Relaxed structures from a DFT study of interstitial Ni in ScAl7N8 (Cm)

They can include metastable forms and reference structures, such as a clean host or a free molecule. Learned potentials proposed many of the starting structures, and made any amorphous part.

A periodic cell (Al28N32NiSc4, charge +2, atomic moments summing to 1.9 μB), relaxed in r2SCAN:
65
Lattice="-5.0116 6.3218 5.4805 5.0116 6.3218 -5.4805 -5.0257 6.3218 -5.484" pbc="T T T"
Al 0.089 11.114 -8.195
N -0.661 9.494 -7.442
Al -2.429 12.668 -7.319
N -0.526 12.657 -7.319
Al -2.652 9.493 -7.138
Sc -5.003 6.328 -5.486
N -2.932 6.339 -5.489
Al -0.01 6.366 -5.476
N 1.939 6.427 -5.529
Sc 0.01 9.493 -5.492
N 2.082 9.493 -5.504
N -2.933 12.648 -5.49
Al -0.011 12.62 -5.477
Sc -5.003 12.659 -5.486
Al -4.907 15.814 -5.54
N -2.998 15.815 -5.486
Al -5.028 9.494 -5.425
N -3.084 9.494 -5.37
Al -2.433 14.218 -4.56
N -0.594 7.841 -4.498
Al -2.469 7.894 -4.501
N -5.603 7.986 -4.496
Al 2.556 7.953 -4.545
N -5.603 11.001 -4.495
Al -2.469 11.094 -4.502
N -0.594 11.145 -4.499
N -5.637 14.345 -4.497
N -5.636 17.284 -4.497
Ni -6.67 15.815 -3.666
N -3.046 4.731 -2.754
N -3.045 14.258 -2.754
N 1.975 4.742 -2.748
Al 0.033 4.767 -2.741
Al -4.974 7.933 -2.737
N -3.066 7.923 -2.696
Al 0.046 7.893 -2.749
N 1.95 7.897 -2.74
Al -4.974 11.054 -2.736
N -3.065 11.065 -2.696
Al 0.047 11.093 -2.75
Al -4.922 14.194 -2.714
N -5.63 9.493 -1.955
Al -2.482 6.316 -1.87
N -0.598 6.327 -1.936
Al -7.506 9.494 -1.873
Al -2.482 12.672 -1.871
N -0.596 12.659 -1.937
Al -2.405 3.173 -1.837
N -0.479 3.171 -1.823
Al -2.407 9.494 -1.826
N -0.5 9.493 -1.838
Al -7.438 12.642 -1.837
N -5.535 12.652 -1.837
N -3.074 6.238 -0.047
Sc -5.023 9.494 -0.023
N -2.917 9.494 0.047
Al -2.599 7.746 0.838
Al -2.599 11.24 0.838
Al -2.455 4.712 0.935
Al -7.444 11.09 0.921
N -5.556 7.81 0.972
N -5.556 11.175 0.972
N -3.061 4.77 2.741
Al -4.978 7.898 2.739
N -3.037 7.922 2.733

A periodic cell (Al28N32NiSc4, charge +4), relaxed in r2SCAN:
65
Lattice="-5.0116 6.3218 5.4805 5.0116 6.3218 -5.4805 -5.0257 6.3218 -5.484" pbc="T T T"
Al 0.098 11.116 -8.176
N -0.735 9.481 -7.529
N -0.53 12.639 -7.315
Al -2.422 12.668 -7.303
Al -2.72 9.481 -7.086
Al -4.886 15.803 -5.554
N -2.959 6.326 -5.482
Al -0.015 6.37 -5.478
N 1.937 6.437 -5.538
Sc -0.026 9.481 -5.513
N 2.053 9.48 -5.511
N -2.959 12.636 -5.483
Al -0.015 12.591 -5.478
Sc -5.034 12.675 -5.463
N -2.996 15.803 -5.486
Sc -5.033 18.931 -5.463
Al -5.036 9.481 -5.408
N -3.093 9.481 -5.334
Al -2.422 14.206 -4.562
N -0.605 7.841 -4.498
Al -2.485 7.879 -4.48
N -5.603 7.959 -4.498
Al 2.549 7.952 -4.545
N -5.603 11.004 -4.498
Al -2.485 11.084 -4.48
N -0.605 11.121 -4.498
N -5.72 14.427 -4.439
N -5.721 17.179 -4.439
N -3.05 4.715 -2.761
N 2.006 4.676 -2.771
Al 0.055 7.881 -2.754
Al 0.055 11.081 -2.754
N -3.049 14.247 -2.761
Al 0.01 4.739 -2.738
Al -4.974 7.922 -2.731
N -3.062 7.91 -2.664
N 1.951 7.874 -2.742
Al -4.974 11.04 -2.731
N -3.062 11.052 -2.664
Al -4.912 14.168 -2.696
N -5.631 9.481 -1.955
Al -2.476 6.294 -1.869
N -0.574 6.306 -1.924
Al -7.506 9.482 -1.882
Al -2.476 12.668 -1.869
N -0.574 12.657 -1.923
Al -2.404 3.159 -1.833
N -0.472 3.159 -1.812
Al -2.381 9.481 -1.832
N -0.489 9.481 -1.827
Al -7.433 12.615 -1.822
N -5.541 12.645 -1.834
N -3.075 6.203 -0.057
Sc -5.039 9.482 -0.031
N -2.889 9.481 0.123
Al -2.674 7.699 0.831
Al -2.67 11.263 0.83
Al -2.463 4.688 0.935
Al -7.433 11.077 0.918
N -5.538 7.793 0.967
N -5.539 11.17 0.968
Ni -1.747 9.48 1.83
N -3.061 4.767 2.738
Al -5.002 7.901 2.742
N -3.005 7.964 2.71

A periodic cell (Al28N32NiSc4), relaxed in r2SCAN:
65
Lattice="-5.0116 6.3218 5.4805 5.0116 6.3218 -5.4805 -5.0257 6.3218 -5.484" pbc="T T T"
Al 0.054 11.069 -8.233
N -0.589 9.503 -7.454
Al -2.435 9.597 -7.425
N -0.52 12.641 -7.298
Al -2.432 12.659 -7.301
Ni -3.341 7.925 -6.358
Al 0.035 6.306 -5.452
N 1.978 6.328 -5.47
Sc 4.99 6.345 -5.488
Sc -0.048 9.475 -5.486
N 2.03 9.476 -5.483
Sc -5.014 12.624 -5.477
N -2.945 12.654 -5.482
Al -4.981 15.809 -5.455
N -3.033 15.791 -5.463
Al -5.012 9.47 -5.449
N -2.994 9.581 -5.422
N -0.541 7.788 -4.458
Al 2.52 7.919 -4.525
N -5.653 8.002 -4.456
N -5.621 10.96 -4.486
Al -2.444 11.112 -4.519
N -0.566 11.159 -4.49
Al -2.467 14.209 -4.537
N -5.591 14.31 -4.511
N -5.602 17.294 -4.498
Al -2.392 7.844 -4.401
N 1.938 4.804 -2.754
Al -4.98 14.241 -2.752
N -3.066 4.728 -2.718
Al 0.025 4.762 -2.731
Al -4.996 7.919 -2.723
N -3.08 7.911 -2.675
Al 0.059 7.879 -2.7
N 1.947 7.889 -2.702
Al -4.966 11.022 -2.742
N -3.073 11.047 -2.721
Al 0.029 11.076 -2.728
N -3.08 14.236 -2.731
N -0.661 12.622 -1.954
N -0.624 6.32 -1.927
N -5.636 9.483 -1.923
Al -7.387 12.535 -1.876
Al -2.46 3.155 -1.821
N -0.554 3.179 -1.832
Al -2.503 6.306 -1.82
Al -7.518 9.47 -1.832
Al -2.426 9.494 -1.817
N -0.514 9.479 -1.821
N -5.505 12.628 -1.837
Al -2.527 12.644 -1.843
Al -4.974 6.322 0.031
N -3.027 6.309 0.015
Sc -5.001 9.474 0.01
N -2.931 9.494 -0.007
N -7.925 12.561 0.035
Al -2.475 4.709 0.934
Al -2.443 7.913 0.903
Al -2.454 11.068 0.921
N -5.602 7.805 0.986
Al -7.466 11.038 0.958
N -5.585 11.143 0.99
N -3.074 4.719 2.746
N -3.054 7.895 2.658
Al -5.002 7.875 2.752

A periodic cell (Al28N32NiSc4, charge -2), relaxed in r2SCAN:
65
Lattice="-5.0116 6.3218 5.4805 5.0116 6.3218 -5.4805 -5.0257 6.3218 -5.484" pbc="T T T"
Al 0.044 11.101 -8.279
N -0.488 9.498 -7.549
Al -2.342 9.595 -7.407
Al 2.406 9.503 -7.349
N -0.516 12.639 -7.262
Al -2.425 12.656 -7.282
Ni -3.505 8.184 -6.254
Sc -0.174 9.487 -5.494
N 1.993 9.463 -5.494
Sc -4.997 12.541 -5.478
N -2.918 12.634 -5.459
Al -4.974 15.816 -5.459
N -2.318 9.568 -5.444
N -3.021 15.791 -5.444
N -5.561 14.272 -4.573
Al 2.339 7.874 -4.496
N -5.645 10.868 -4.519
Al -2.322 11.121 -4.502
Al -2.433 14.201 -4.514
N -5.593 17.306 -4.537
N -0.447 7.734 -4.428
Al -2.329 7.879 -4.447
N -0.441 11.226 -4.437
N -5.893 7.902 -4.34
N -3.109 4.792 -2.763
Al -4.99 10.99 -2.777
N -3.092 11.024 -2.753
Al -4.982 14.212 -2.802
Al 0.004 4.753 -2.739
N 1.954 4.799 -2.75
Al -5.024 7.911 -2.732
N -3.079 7.916 -2.704
Al 0.044 7.873 -2.664
Al 0.056 11.092 -2.688
N -3.109 14.202 -2.748
N 1.9 7.89 -2.621
N -0.772 3.258 -1.961
N -0.631 6.312 -1.913
N -5.628 9.474 -1.898
N -5.512 12.618 -1.876
N -0.718 12.584 -1.943
Al -2.507 6.316 -1.833
Al -7.508 9.477 -1.81
Al -2.433 9.492 -1.832
N -0.525 9.48 -1.823
Al -7.411 12.631 -1.846
Al -2.553 12.622 -1.847
Al -0.305 2.95 -0.076
Sc 0.014 0.154 -0.027
N -2.998 6.317 0.009
Sc -4.985 9.454 0.039
N -2.916 9.484 -0.013
N -7.824 12.602 0.011
Al -5.009 12.597 0.001
N -3.096 12.605 -0.016
Al -4.931 6.354 0.066
Al -2.515 4.686 0.938
Al -2.411 7.91 0.902
Al -7.456 11.063 0.944
Al -2.435 11.075 0.905
N -5.577 11.127 0.978
N -5.567 7.812 1.052
N -2.965 7.908 2.673
N -3.049 4.742 2.787
Al -4.98 7.911 2.919

A periodic cell (Al28N32NiSc4, charge -1, atomic moments summing to 0.6 μB), relaxed in r2SCAN:
65
Lattice="-5.0116 6.3218 5.4805 5.0116 6.3218 -5.4805 -5.0257 6.3218 -5.484" pbc="T T T"
Al 0.055 11.091 -8.267
N -0.506 9.498 -7.529
Al -2.353 9.598 -7.415
Al 2.441 9.492 -7.339
N -0.515 12.636 -7.276
Al -2.426 12.653 -7.285
Ni -3.486 8.158 -6.259
Sc -0.175 9.487 -5.488
N 1.999 9.466 -5.492
Sc -5.004 12.569 -5.474
N -2.929 12.638 -5.465
Al -4.98 15.811 -5.457
N -3.029 15.795 -5.453
N -2.425 9.558 -5.434
Al 2.377 7.884 -4.504
N -5.639 10.889 -4.513
Al -2.35 11.127 -4.499
Al -2.447 14.207 -4.53
N -5.578 14.283 -4.546
N -5.594 17.307 -4.527
N -0.457 7.74 -4.435
N -5.832 7.928 -4.371
Al -2.323 7.862 -4.428
N -0.47 11.217 -4.447
N -3.088 4.771 -2.752
N 1.949 4.796 -2.75
Al -4.981 11 -2.767
Al -4.972 14.219 -2.785
Al 0.012 4.755 -2.74
Al -5.012 7.911 -2.726
N -3.077 7.912 -2.699
Al 0.055 7.872 -2.67
N -3.083 11.034 -2.74
Al 0.057 11.086 -2.697
N -3.093 14.209 -2.748
N 1.919 7.887 -2.644
N -0.701 3.218 -1.923
N -0.624 6.31 -1.914
N -5.628 9.477 -1.91
N -5.513 12.622 -1.864
N -0.688 12.603 -1.945
Al -2.501 6.313 -1.83
Al -7.509 9.474 -1.818
Al -2.43 9.491 -1.828
N -0.52 9.48 -1.822
Al -7.408 12.611 -1.849
Al -2.538 12.629 -1.846
Sc -0.003 0.102 -0.015
Al -0.296 3.001 -0.04
Al -4.939 6.344 0.049
N -3.004 6.318 0.011
Sc -4.991 9.466 0.023
N -2.921 9.483 -0.007
N -7.874 12.609 0.009
Al -4.985 12.604 0.006
N -3.069 12.612 -0.01
Al -2.514 4.697 0.938
Al -2.428 7.91 0.913
Al -7.465 11.063 0.941
Al -2.441 11.067 0.912
N -5.581 7.812 1.017
N -5.586 11.135 0.978
N -3.018 7.895 2.692
N -3.05 4.738 2.778
Al -5 7.891 2.829

A periodic cell (Al28N32NiSc4, charge +1, atomic moments summing to 1 μB), relaxed in r2SCAN:
65
Lattice="-5.0116 6.3218 5.4805 5.0116 6.3218 -5.4805 -5.0257 6.3218 -5.484" pbc="T T T"
Al 0.083 11.145 -8.209
N -0.642 9.493 -7.478
Al -2.614 9.493 -7.276
Al -2.44 12.672 -7.303
N -0.531 12.671 -7.306
Al -4.899 15.815 -5.559
N -2.915 6.335 -5.475
Sc -4.985 6.39 -5.521
Al -0.013 6.352 -5.463
N 1.929 6.4 -5.5
Sc -0.019 9.493 -5.521
N 2.052 9.494 -5.498
Sc -4.986 12.597 -5.521
Al -0.013 12.635 -5.462
N -2.916 12.653 -5.476
N -3.012 15.815 -5.476
Al -5.007 9.494 -5.445
N -3.055 9.494 -5.442
N -0.59 7.842 -4.5
Al -2.465 7.905 -4.52
N -5.617 8.016 -4.489
Al 2.541 7.952 -4.542
N -5.617 10.972 -4.489
Al -2.466 11.084 -4.52
N -0.591 11.144 -4.5
N -5.596 14.203 -4.525
Al -2.446 14.22 -4.548
N -5.596 17.427 -4.526
Ni -6.358 15.815 -3.822
N -3.055 4.738 -2.739
Al 0.005 4.778 -2.735
N 1.906 4.803 -2.701
Al -4.986 7.943 -2.736
N -3.079 7.935 -2.708
Al 0.038 7.895 -2.749
N 1.944 7.905 -2.726
Al -4.987 11.044 -2.736
N -3.079 11.052 -2.708
Al 0.037 11.091 -2.75
Al -4.928 14.164 -2.729
N -3.055 14.25 -2.739
N -0.638 6.343 -1.954
N -0.639 12.644 -1.954
Al -2.505 6.335 -1.851
Al -7.503 9.494 -1.858
N -5.629 9.493 -1.925
Al -2.505 12.652 -1.852
Al -2.429 3.172 -1.828
N -0.512 3.171 -1.822
Al -2.411 9.494 -1.815
N -0.507 9.493 -1.846
Al -7.452 12.636 -1.822
N -5.542 12.638 -1.826
N -3.083 6.266 -0.019
Sc -4.976 9.494 -0.001
N -2.865 9.493 0.072
Al -2.471 4.714 0.939
Al -2.565 7.761 0.93
Al -7.458 11.089 0.932
Al -2.565 11.226 0.93
N -5.574 7.825 0.975
N -5.574 11.162 0.975
Al -5.007 7.886 2.746
N -3.068 4.76 2.754
N -3.106 7.861 2.78

A periodic cell (Al28N32NiSc4, charge +3, atomic moments summing to 0.9 μB), relaxed in r2SCAN:
65
Lattice="-5.0116 6.3218 5.4805 5.0116 6.3218 -5.4805 -5.0257 6.3218 -5.484" pbc="T T T"
Al 0.102 11.138 -8.211
N -0.716 9.493 -7.557
Al -2.425 12.675 -7.308
N -0.524 12.653 -7.318
Al -2.716 9.493 -7.143
Sc -5.007 6.327 -5.486
N -2.936 6.341 -5.481
Al -0.01 6.374 -5.479
N 1.938 6.442 -5.532
Sc -0.027 9.493 -5.544
N 2.052 9.493 -5.513
N -2.936 12.647 -5.481
Al -0.01 12.612 -5.48
Sc -5.007 12.66 -5.486
Al -4.895 15.815 -5.545
N -2.998 15.815 -5.482
Al -5.025 9.494 -5.417
N -3.077 9.494 -5.368
Al -2.424 14.221 -4.564
Al -2.47 7.897 -4.491
N -0.59 7.858 -4.507
N -5.603 7.985 -4.495
Al 2.55 7.965 -4.546
N -5.604 11.003 -4.494
Al -2.47 11.09 -4.492
N -0.59 11.128 -4.508
N -5.661 14.364 -4.482
N -5.661 17.267 -4.483
N -3.042 4.73 -2.758
N 1.976 4.737 -2.752
Al 0.058 7.899 -2.756
Al 0.058 11.088 -2.756
N -3.042 14.258 -2.757
Al 0.021 4.769 -2.741
Al -4.973 7.937 -2.731
N -3.061 7.929 -2.675
N 1.957 7.895 -2.738
Al -4.974 11.049 -2.73
N -3.061 11.059 -2.676
Al -4.909 14.171 -2.729
Al -2.477 6.314 -1.868
N -0.589 6.332 -1.938
Al -7.499 9.494 -1.868
N -5.62 9.493 -1.935
Al -2.477 12.673 -1.868
N -0.589 12.655 -1.937
Al -2.401 3.172 -1.836
N -0.47 3.172 -1.819
Al -2.373 9.494 -1.827
N -0.485 9.494 -1.833
Al -7.436 12.634 -1.827
N -5.536 12.656 -1.837
N -3.074 6.223 -0.052
Sc -4.994 9.493 -0.014
N -2.848 9.493 0.127
Al -2.462 4.699 0.934
Al -2.611 7.699 0.861
Al -7.435 11.087 0.916
Al -2.611 11.287 0.86
N -5.544 7.811 0.966
N -5.544 11.176 0.966
Ni -1.689 9.493 1.791
N -3.054 4.771 2.742
Al -4.991 7.896 2.739
N -3.037 7.927 2.729

A periodic cell (Al28N32NiSc4, charge +1, atomic moments summing to 0.9 μB), relaxed in r2SCAN:
65
Lattice="-5.0116 6.3218 5.4805 5.0116 6.3218 -5.4805 -5.0257 6.3218 -5.484" pbc="T T T"
Al 0.022 11.012 -8.179
N -0.614 9.455 -7.378
Al -2.494 9.454 -7.281
Al -2.427 12.639 -7.285
N -0.518 12.618 -7.306
Al 0.067 6.329 -5.465
N 1.994 6.319 -5.465
Al -4.982 9.456 -5.451
Sc 0.02 9.455 -5.451
N 2.088 9.456 -5.478
N -2.906 12.639 -5.469
Sc -4.99 12.687 -5.455
Sc -4.991 18.868 -5.457
N -3.03 9.456 -5.445
Al -2.452 7.853 -4.561
Al -2.453 11.058 -4.56
Ni -4.164 15.773 -4.648
N -0.577 7.777 -4.499
N -5.591 7.936 -4.53
Al 2.571 7.899 -4.538
N -5.591 10.975 -4.529
N -0.578 11.133 -4.5
Al -2.281 14.101 -4.487
N -5.699 14.342 -4.457
N -5.696 17.213 -4.456
N -3.105 7.829 -2.776
Al -4.986 7.857 -2.777
Al -4.987 11.054 -2.775
N -3.105 11.082 -2.775
N -3.049 4.704 -2.726
Al 0.063 4.744 -2.66
N 1.952 4.735 -2.651
Al 0.024 7.863 -2.743
N 1.948 7.881 -2.71
Al 0.023 11.047 -2.743
Al -4.991 14.219 -2.699
N -3.05 14.204 -2.725
N -5.542 9.455 -2.01
Al -2.636 9.455 -2.025
N -0.705 9.455 -1.974
N -0.61 6.318 -1.898
Al -7.44 9.455 -1.857
N -0.611 12.592 -1.899
Al -2.413 3.132 -1.814
N -0.508 3.133 -1.814
Al -2.492 6.297 -1.831
Al -7.439 12.593 -1.805
N -5.53 12.614 -1.824
Al -2.492 12.612 -1.827
Al -0.99 9.456 -0.167
Al -4.943 6.258 0.014
N -3.017 6.269 0.013
N -7.494 9.455 0.047
Sc -5.124 9.456 -0.006
N -2.891 9.454 -0.047
N -7.92 12.594 0.01
Al -2.44 4.691 0.942
N -5.426 7.73 1.033
Al -2.598 7.812 1.018
Al -7.294 11.131 0.992
Al -2.596 11.097 1.018
N -5.427 11.179 1.035
N -3.064 4.707 2.769
Al -4.949 7.845 2.82
N -3.061 7.852 2.829

A periodic cell (Al28N32NiSc4, charge -2), relaxed in r2SCAN:
65
Lattice="-5.0116 6.3218 5.4805 5.0116 6.3218 -5.4805 -5.0257 6.3218 -5.484" pbc="T T T"
Al -0.002 11.058 -8.2
N -0.611 9.493 -7.367
Al -2.498 9.492 -7.282
Al -2.415 12.637 -7.283
N -0.507 12.656 -7.248
Ni -3.744 16.715 -6.15
N -2.79 6.4 -5.472
Al -0.008 6.373 -5.486
N 1.898 6.377 -5.51
Al -4.971 9.474 -5.457
N 2.105 9.486 -5.497
N -2.905 12.669 -5.457
Sc -4.991 12.771 -5.475
Sc -4.951 18.756 -5.499
N -3.014 9.513 -5.435
Sc 0.037 9.518 -5.432
Al 2.597 7.886 -4.594
N -5.576 7.967 -4.553
N -5.556 11.028 -4.574
N -0.547 7.843 -4.501
Al -2.423 7.927 -4.53
Al -2.422 11.1 -4.519
Al -2.302 14.18 -4.515
N -5.733 14.359 -4.457
N -0.547 11.162 -4.419
N -5.95 17.45 -4.274
N 1.987 7.849 -2.768
Al -4.954 7.852 -2.815
N -3.099 7.85 -2.767
Al -4.957 11.094 -2.811
N -3.089 11.104 -2.755
Al -4.999 14.287 -2.759
N -3.086 14.266 -2.767
N -3.069 4.735 -2.732
Al 0.017 4.771 -2.66
Al 0.032 7.893 -2.739
N 1.871 4.758 -2.596
Al 0.021 11.054 -2.549
N -5.433 9.474 -2.084
Al -7.282 9.388 -1.978
N -0.765 9.376 -1.984
N -0.624 6.341 -1.91
Al -2.603 9.466 -1.909
N -5.517 12.657 -1.868
N -0.693 12.705 -1.917
Al -2.438 3.164 -1.844
N -0.535 3.167 -1.816
Al -2.498 6.327 -1.843
Al -7.426 12.627 -1.819
Al -2.533 12.674 -1.843
N -3.016 6.308 0
N -7.28 9.386 -0.032
Sc -5.152 9.476 -0.018
N -2.914 9.513 -0.009
Al -0.629 9.652 0.028
Al -4.935 6.289 0.069
Al -2.408 4.735 0.903
Al -2.573 7.9 0.978
Al -7.372 11.098 0.951
Al -2.719 11.147 1.019
N -5.452 11.222 1.038
N -5.417 7.752 1.057
N -2.959 4.724 2.703
Al -4.956 7.881 2.822
N -3.065 7.894 2.821

A periodic cell (Al28N32NiSc4, charge -2), relaxed in r2SCAN:
65
Lattice="-5.0116 6.3218 5.4805 5.0116 6.3218 -5.4805 -5.0257 6.3218 -5.484" pbc="T T T"
Al 0.075 10.915 -8.43
N -0.635 9.495 -7.376
Al -2.519 9.494 -7.267
Al -2.38 12.593 -7.298
N -0.471 12.604 -7.304
N -2.773 6.321 -5.461
Al -0.108 6.389 -5.457
N 1.783 6.44 -5.505
Sc 0.051 9.475 -5.463
N -2.799 12.562 -5.471
Al -4.982 9.472 -5.417
N -3.037 9.455 -5.409
N 2.116 9.483 -5.42
Sc -4.892 12.827 -5.422
Sc -4.934 18.75 -5.368
Ni -4.071 15.499 -4.78
N -5.569 7.929 -4.531
Al -2.449 7.883 -4.509
Al 2.576 7.87 -4.538
N -5.561 11.042 -4.535
Al -2.421 11.029 -4.523
Al -2.296 14.069 -4.501
N -0.592 7.866 -4.422
N -0.544 11.111 -4.45
N -5.759 14.42 -4.435
Al -4.977 7.851 -2.766
Al -4.968 11.09 -2.777
N -3.095 7.861 -2.728
Al 0.025 7.938 -2.659
N 1.967 7.874 -2.703
N -3.087 11.095 -2.741
Al 0.024 11.05 -2.677
N -3.021 14.217 -2.68
Al -4.969 14.297 -2.729
N -2.927 4.735 -2.598
Al -0.057 4.778 -2.583
N 1.803 4.744 -2.541
N -5.509 9.483 -2.055
Al -7.399 9.448 -1.87
Al -2.616 9.474 -1.915
N -5.548 12.662 -1.868
Al -2.403 3.141 -1.764
N -0.519 3.12 -1.763
Al -2.482 6.335 -1.763
N -0.613 6.396 -1.831
N -0.713 9.517 -1.848
Al -7.436 12.631 -1.807
Al -2.514 12.637 -1.767
N -0.616 12.593 -1.822
Al -4.958 6.256 0.027
N -7.346 9.386 -0.015
Sc -5.218 9.444 0.008
N -2.969 9.492 -0.014
N -3.037 6.303 0.063
Al -0.988 9.749 0.073
Al -2.414 4.738 0.96
Al -2.611 7.879 1.019
Al -7.53 11.026 0.989
N -5.43 7.701 1.095
N -5.396 11.191 1.068
Al -2.998 11.202 1.051
N -1.19 11.26 1.145
N -3.054 4.723 2.792
N -3.08 7.88 2.85
Al -4.962 7.838 2.869

A periodic cell (Al28N32NiSc4), relaxed in r2SCAN:
65
Lattice="-5.0116 6.3218 5.4805 5.0116 6.3218 -5.4805 -5.0257 6.3218 -5.484" pbc="T T T"
Al 0.034 10.993 -8.203
N -0.624 9.456 -7.37
Al -2.502 9.455 -7.282
Al -2.422 12.632 -7.29
N -0.514 12.611 -7.313
Al 0.047 6.325 -5.462
N 1.97 6.319 -5.466
Sc 0.029 9.455 -5.455
N 2.098 9.456 -5.469
N -2.884 12.62 -5.477
Al -4.984 9.456 -5.448
N -3.034 9.455 -5.441
Sc -4.965 12.729 -5.447
Sc -4.967 18.827 -5.447
Ni -4.095 15.766 -4.66
Al -2.447 7.856 -4.556
Al -2.446 11.053 -4.556
N -0.574 7.787 -4.494
N -5.584 7.921 -4.541
Al 2.577 7.887 -4.545
N -5.584 10.991 -4.541
N -0.573 11.123 -4.495
Al -2.332 14.133 -4.515
N -5.747 14.319 -4.437
N -5.747 17.237 -4.438
Al -4.979 7.849 -2.785
N -3.099 7.83 -2.773
Al -4.98 11.061 -2.784
N -3.1 11.081 -2.773
N -3.037 4.709 -2.702
Al 0.048 4.752 -2.657
Al 0.026 7.87 -2.736
N 1.954 7.877 -2.72
Al 0.026 11.04 -2.736
Al -4.978 14.239 -2.72
N -3.037 14.2 -2.701
N 1.935 4.734 -2.647
N -5.521 9.455 -2.039
Al -2.632 9.455 -2
N -0.709 9.455 -1.972
N -0.609 6.329 -1.885
Al -7.423 9.455 -1.872
N -0.609 12.581 -1.886
Al -2.412 3.133 -1.81
N -0.509 3.133 -1.809
Al -2.49 6.299 -1.82
Al -7.434 12.6 -1.81
N -5.526 12.621 -1.831
Al -2.49 12.61 -1.82
Al -0.94 9.456 -0.137
Al -4.964 6.263 0.018
N -3.041 6.27 0.015
N -7.418 9.455 -0.004
Sc -5.17 9.456 -0.008
N -2.89 9.456 -0.048
N -7.897 12.61 0.004
Al -2.435 4.703 0.936
N -5.449 7.724 1.046
Al -2.616 7.818 1.015
Al -7.344 11.097 0.966
Al -2.616 11.094 1.015
N -5.45 11.186 1.047
N -3.058 4.711 2.761
Al -4.964 7.837 2.823
N -3.078 7.854 2.833

A periodic cell (Al56N64NiSc8, charge +2, atomic moments summing to 1.9 μB), relaxed in r2SCAN:
129
Lattice="-10.0372 -6.3218 -0.0035 10.0372 -6.3218 0.0035 0.0141 -6.3218 10.9645" pbc="T T T"
Al 0.037 -9.483 0.019
N 1.996 -9.483 0.016
Al -5.057 -6.36 0
N -7.98 -6.328 -0.001
N 2.057 -6.315 0.003
Al 4.98 -6.284 0.003
N -2.953 -3.161 0.045
N 1.97 -3.161 0.014
Al 7.405 -7.734 0.848
Al -2.633 -4.91 0.844
Al 2.546 -11.08 0.944
Al -2.467 -11.013 0.944
Al -2.467 -7.953 0.944
Al -7.489 -7.893 0.945
Al 2.546 -7.885 0.944
Al 2.549 -4.751 0.949
N -0.581 -10.978 0.982
N -0.581 -7.988 0.981
N -5.623 -7.826 0.993
N 4.448 -7.796 0.98
N -5.589 -4.847 0.976
N 4.414 -4.818 0.996
N -0.647 -4.631 1.001
N -0.647 -1.691 1.001
Ni -1.685 -3.161 1.83
Al -4.99 -11.077 2.746
N -3.08 -11.08 2.749
Al 0.038 -11.032 2.746
Al -4.99 -7.888 2.746
N -3.08 -7.885 2.749
Al 0.038 -7.934 2.746
Al 5.021 -7.882 2.748
N 6.971 -7.909 2.743
Al -5.016 -4.761 2.744
N -3.066 -4.735 2.74
Al 0.07 -14.178 2.789
N 1.948 -11.048 2.755
N -8.099 -7.916 2.758
N 1.948 -7.918 2.755
Al 0.07 -4.787 2.789
N 1.938 -4.728 2.761
N -0.631 -9.483 3.542
N -5.638 -6.321 3.541
N 4.399 -6.322 3.545
N -0.684 -3.161 3.532
Al -2.515 -9.483 3.645
Al -2.433 -12.623 3.669
N -0.523 -12.628 3.669
Al 2.516 -12.635 3.651
Al -7.445 -9.483 3.663
N -5.539 -9.482 3.661
Al 2.576 -9.483 3.663
N 4.517 -9.483 3.672
Al -2.432 -6.342 3.669
N -0.523 -6.338 3.669
Al 2.516 -6.33 3.651
Al 7.363 -9.482 3.839
N -2.956 -12.65 5.48
Al 0.033 -12.642 5.524
N 1.98 -12.647 5.497
Sc 5.005 -12.644 5.489
N -7.983 -9.483 5.474
Al -4.986 -9.482 5.511
N -3.033 -9.482 5.498
Sc -0.012 -9.482 5.482
N 2.065 -9.483 5.481
Sc 10.032 -9.482 5.484
N -2.956 -6.314 5.48
Al 0.034 -6.323 5.524
N 1.98 -6.318 5.497
Sc 5.005 -6.321 5.489
Al 4.984 -9.483 5.558
N 6.942 -9.482 5.601
Al 2.549 -14.239 6.429
Al -2.474 -11.075 6.428
Al 2.534 -11.054 6.432
Al -7.488 -11.048 6.425
Al -2.474 -7.889 6.428
Al 2.534 -7.91 6.432
Al -2.475 -14.196 6.457
N -0.591 -14.14 6.47
N -0.592 -11.159 6.472
Al 7.563 -11.091 6.46
N -5.605 -10.967 6.467
N 4.41 -10.982 6.483
N -5.605 -7.997 6.466
N 4.411 -7.983 6.483
N -0.592 -7.806 6.473
N -0.591 -4.825 6.469
N -3.092 -14.244 8.239
Al 0.03 -14.212 8.233
N 1.932 -14.211 8.237
Al -10.007 -11.075 8.23
N -8.105 -11.077 8.233
N -3.085 -11.05 8.249
Al 0.024 -11.09 8.224
N 1.924 -11.076 8.242
Al -4.999 -11.047 8.225
Al 5.037 -11.043 8.233
N 6.946 -11.043 8.243
Al -4.999 -7.918 8.225
N -3.085 -7.915 8.249
Al 0.024 -7.875 8.224
N 1.924 -7.89 8.242
Al 5.037 -7.922 8.233
N -0.634 -12.648 9.04
N -5.647 -9.483 9.02
N 4.386 -9.482 9.032
N -0.633 -6.317 9.04
Al -2.437 -15.805 9.138
N -0.521 -15.804 9.146
Al 2.504 -15.805 9.114
Al -2.519 -12.665 9.093
Al -7.47 -12.644 9.125
N -5.56 -12.646 9.131
Al 2.568 -12.644 9.128
N 4.478 -12.641 9.135
Al 7.518 -12.622 9.097
Al -2.435 -9.483 9.127
N -0.529 -9.483 9.136
Al 2.51 -9.483 9.109
N -3.087 -12.742 10.927
N 6.95 -12.546 10.931
Al 0.089 -9.483 10.917
N -2.943 -15.805 10.959
Sc 4.983 -15.805 10.951
Sc 0.006 -12.638 10.963
Sc 5.025 -9.483 10.958
Sc 0.006 -6.328 10.963
